Relaxed structures: Pnma Ni2Si(100) on Fm-3m Al(111)

4 cells of Ni2Si(100) on 15 of Al(111), with [02-1] along [3-41]; the film is strained by +0.5% and −1.2% in the plane and +0.9% along its normal. The learned potential PET-MAD placed the film on the substrate, for up to three pairs of terminations. DFT then relaxed up to 6 Å on each side of the interface, with the rest of the substrate held and the rest of the film rigid, and the same atoms of each slab alone.

The strained slab of Pnma Ni2Si(100) alone (80 Ni and 40 Si atoms), relaxed in r2SCAN+rVV10:
120
Lattice="-2.8127 9.7434 0 -9.8444 -2.4359 0 0 0 25.6" pbc="T T F"
Ni -7.03 -1.246 7.205
Ni -10.194 0.581 7.205
Si -5.878 0.75 7.212
Si -9.042 2.576 7.212
Ni -3.514 4.844 7.205
Ni -6.678 6.671 7.205
Si -2.362 6.839 7.213
Si -5.526 8.666 7.213
Si -9.206 -1.362 7.655
Ni -3.675 0.912 7.746
Ni -6.839 2.739 7.746
Si -2.526 2.901 7.655
Ni -10.003 4.566 7.746
Si -5.69 4.728 7.655
Si -8.855 6.555 7.655
Ni -3.323 8.829 7.746
Ni -4.868 -1.156 8.291
Ni -8.032 0.671 8.291
Ni -11.197 2.498 8.291
Ni -4.516 6.761 8.291
Ni -1.364 1.26 8.747
Ni -4.528 3.087 8.747
Ni -7.692 4.914 8.747
Ni -10.857 6.741 8.747
Si -6.894 -1.011 9.536
Si -10.058 0.816 9.536
Ni -5.746 0.978 9.497
Ni -8.91 2.804 9.496
Si -3.378 5.078 9.536
Si -6.542 6.905 9.536
Ni -2.23 7.067 9.496
Ni -5.394 8.894 9.497
Si -3.547 1.132 10.009
Si -6.712 2.959 10.009
Si -9.876 4.785 10.009
Si -3.196 9.048 10.009
Ni -9.08 -1.143 10.178
Ni -2.4 3.12 10.178
Ni -5.564 4.947 10.178
Ni -8.728 6.774 10.178
Ni -4.691 -0.849 10.825
Ni -7.855 0.978 10.825
Ni -11.019 2.805 10.825
Ni -4.339 7.067 10.825
Ni -1.645 0.774 11.251
Ni -4.809 2.601 11.251
Ni -7.973 4.428 11.251
Ni -11.138 6.254 11.251
Ni -7.078 -1.331 11.835
Ni -10.242 0.496 11.835
Ni -3.562 4.759 11.835
Ni -6.726 6.586 11.835
Si -5.934 0.649 12.063
Si -9.099 2.476 12.063
Si -2.418 6.739 12.063
Si -5.583 8.566 12.063
Si -9.273 -1.472 12.464
Si -2.593 2.79 12.464
Si -5.757 4.617 12.464
Si -8.921 6.444 12.464
Ni -3.732 0.811 12.672
Ni -6.897 2.638 12.672
Ni -10.061 4.465 12.672
Ni -3.381 8.728 12.672
Ni -8.135 0.475 13.296
Ni -1.454 4.738 13.296
Ni -4.619 6.564 13.296
Ni -7.783 8.391 13.296
Ni -1.342 1.301 13.691
Ni -4.507 3.128 13.691
Ni -7.671 4.955 13.691
Ni -10.835 6.782 13.691
Ni -5.751 0.962 14.306
Ni -8.915 2.789 14.306
Ni -2.235 7.051 14.306
Ni -5.399 8.878 14.306
Si -6.889 -1.014 14.574
Si -10.054 0.813 14.574
Si -3.373 5.076 14.574
Si -6.538 6.903 14.574
Si -3.568 1.09 14.95
Si -6.732 2.917 14.95
Si -9.896 4.744 14.95
Si -3.216 9.007 14.95
Ni -9.094 -1.174 15.175
Ni -2.414 3.089 15.175
Ni -5.578 4.915 15.175
Ni -8.742 6.742 15.175
Ni -4.686 -0.848 15.736
Ni -7.85 0.979 15.736
Ni -11.014 2.806 15.736
Ni -4.334 7.069 15.736
Ni -1.604 0.837 16.07
Ni -4.768 2.664 16.07
Ni -7.933 4.491 16.07
Ni -11.097 6.318 16.07
Ni -7.075 -1.333 16.833
Ni -10.239 0.494 16.833
Ni -3.559 4.756 16.833
Ni -6.723 6.583 16.833
Ni -3.73 0.809 17.341
Ni -6.894 2.636 17.341
Ni -10.059 4.463 17.341
Ni -3.378 8.726 17.341
Si -9.253 -1.451 17.54
Si -5.939 0.634 17.456
Si -9.104 2.461 17.456
Si -2.573 2.812 17.54
Si -5.737 4.639 17.54
Si -8.902 6.466 17.54
Si -2.424 6.724 17.456
Si -5.588 8.551 17.456
Ni -8.127 0.497 18.104
Ni -1.447 4.76 18.104
Ni -4.612 6.587 18.104
Ni -7.776 8.414 18.104
Ni -1.498 1.022 18.396
Ni -4.662 2.849 18.396
Ni -7.826 4.676 18.396
Ni -10.99 6.503 18.396
